Relaxed structures: P-4m2 AlInAs2(001) [zincblende (100)] on I-42m Cu2CdGeSe4(001)

2 cells of AlInAs2(001) on 1 of Cu2CdGeSe4(001), with [110] along [100]; the film is strained by −1.7% and −1.7% in the plane and +1.9% along its normal. The learned potential PET-MAD placed the film on the substrate, for up to three pairs of terminations. DFT then relaxed up to 6 Å on each side of the interface, with the rest of the substrate held and the rest of the film rigid, and the same atoms of each slab alone.

The interface (8 Al, 16 As, 4 Cd, 8 Cu, 4 Ge, 8 In and 16 Se atoms), relaxed in r2SCAN+rVV10:
64
Lattice="5.754 0 0 0 5.754 0 0 0 57.6" pbc="T T F"
Cu 2.879 0.012 7.002
Se 4.601 1.435 7.057
Se 1.166 4.33 7.055
Cd 2.874 2.876 8.51
Ge 5.753 5.752 8.583
Se 1.338 1.329 10.071
Se 4.413 4.424 10.071
Cu 2.877 0 11.321
Cu 0 2.877 11.321
Se 4.204 1.55 12.584
Se 1.55 4.204 12.584
Cd 0 0 14.08
Ge 2.877 2.877 14.08
Se 1.55 1.55 15.576
Se 4.204 4.204 15.576
Cu 2.877 0 16.839
Cu 0 2.877 16.839
Se 4.427 1.327 18.103
Se 1.327 4.427 18.103
Ge 0 0 19.599
Cd 2.877 2.877 19.599
Se 1.327 1.327 21.094
Se 4.427 4.427 21.094
Cu 0.002 2.878 22.349
Cu 2.878 0.001 22.351
Se 4.198 1.56 23.599
Se 1.56 4.195 23.6
Cd 0.001 5.753 25.044
Ge 2.879 2.877 25.134
Se 1.448 1.574 26.595
Se 4.309 4.179 26.595
Cu 0.004 2.877 28.025
In 2.88 0.001 28.355
As 4.5 1.574 29.507
As 1.259 4.184 29.507
Al 0.002 0.001 30.92
Al 2.878 2.878 30.865
As 1.458 1.441 32.266
As 4.301 4.313 32.266
In 2.88 0 33.888
In 0.003 2.877 33.888
As 4.317 1.44 35.516
As 1.44 4.317 35.516
Al 2.877 2.875 36.892
Al 0 5.752 36.892
As 1.438 1.438 38.266
As 4.315 4.315 38.266
In 2.88 0 39.896
In 0.003 2.877 39.896
As 4.317 1.44 41.524
As 1.44 4.317 41.524
Al 2.877 2.875 42.9
Al 0 5.752 42.9
As 1.438 1.438 44.274
As 4.315 4.315 44.274
In 2.88 0 45.903
In 0.003 2.877 45.903
As 4.333 1.451 47.528
As 1.43 4.301 47.527
Al 2.881 2.877 48.931
Al 0.003 5.749 48.93
As 1.74 1.139 50.379
As 4.015 4.618 50.38
In 5.746 2.87 50.611

The strained slab of P-4m2 AlInAs2(001) [zincblende (100)] alone (8 Al, 16 As and 8 In atoms), relaxed in r2SCAN+rVV10:
32
Lattice="5.754 0 0 0 5.754 0 0 0 34.56" pbc="T T F"
In 2.879 5.75 6.479
As 4.609 1.727 6.802
As 1.148 4.021 6.804
Al 2.879 2.875 8.259
Al 0.002 5.751 8.259
As 1.45 1.426 9.652
As 4.308 4.322 9.652
In 0.001 2.873 11.274
In 2.878 5.75 11.274
As 4.315 1.436 12.902
As 1.438 4.313 12.902
Al 2.876 2.871 14.278
Al 5.753 5.748 14.278
As 1.437 1.434 15.652
As 4.314 4.311 15.652
In 0.001 2.873 17.282
In 2.878 5.75 17.282
As 4.315 1.436 18.91
As 1.438 4.313 18.91
Al 2.876 2.871 20.285
Al 5.753 5.748 20.285
As 1.437 1.434 21.66
As 4.314 4.311 21.66
In 0.001 2.873 23.289
In 2.878 5.75 23.289
As 4.332 1.448 24.914
As 1.429 4.297 24.913
Al 2.879 2.873 26.317
Al 0.001 5.745 26.316
As 1.738 1.135 27.765
As 4.014 4.614 27.767
In 5.745 2.867 27.997
